Relaxed crystal structures

CrMn2AlB4 (Pmmm), relaxed in r2SCAN:
{"group": "Pmmm", "cell": {"a": 2.968, "b": 2.982, "c": 8.119}, "sites": [["Cr", "1a", 0, 0, 0], ["Mn", "2r", 0, 0.5, 0.3029], ["Al", "1d", 0.5, 0, 0.5], ["B", "2s", 0.5, 0, 0.2185], ["B", "2t", 0.5, 0.5, 0.1071]]}

CrMn2AlB4 (Pmmm), no spin, relaxed in r2SCAN:
{"group": "Pmmm", "cell": {"a": 2.809, "b": 2.922, "c": 8.076}, "sites": [["Cr", "1a", 0, 0, 0], ["Mn", "2r", 0, 0.5, 0.3041], ["Al", "1d", 0.5, 0, 0.5], ["B", "2s", 0.5, 0, 0.2224], ["B", "2t", 0.5, 0.5, 0.1082]]}

Mn3Fe (P1), relaxed in r2SCAN:
{"group": "P1", "cell": {"a": 6.423, "b": 6.493, "c": 6.496, "alpha": 90.45, "beta": 91.44, "gamma": 90.06}, "sites": [["Mn", "1a", 0, 0, 0], ["Mn", "1a", 0.0109, 0.8038, 0.3616], ["Mn", "1a", 0.1144, 0.3118, 0.2723], ["Mn", "1a", 0.1403, 0.519, 0.6398], ["Mn", "1a", 0.1935, 0.6421, 0.0249], ["Mn", "1a", 0.2634, 0.9023, 0.6774], ["Mn", "1a", 0.3614, 0.9966, 0.2027], ["Mn", "1a", 0.4616, 0.2369, 0.5293], ["Mn", "1a", 0.5024, 0.3796, 0.1269], ["Mn", "1a", 0.529, 0.5687, 0.7627], ["Mn", "1a", 0.6097, 0.0713, 0.8628], ["Mn", "1a", 0.6798, 0.7463, 0.1139], ["Mn", "1a", 0.7752, 0.4811, 0.4357], ["Mn", "1a", 0.87, 0.3992, 0.9423], ["Mn", "1a", 0.9313, 0.1465, 0.6143], ["Fe", "1a", 0.2326, 0.2506, 0.8685], ["Fe", "1a", 0.3831, 0.625, 0.3867], ["Fe", "1a", 0.6295, 0.8666, 0.4993], ["Fe", "1a", 0.7517, 0.1106, 0.2545], ["Fe", "1a", 0.8784, 0.7548, 0.7485]]}
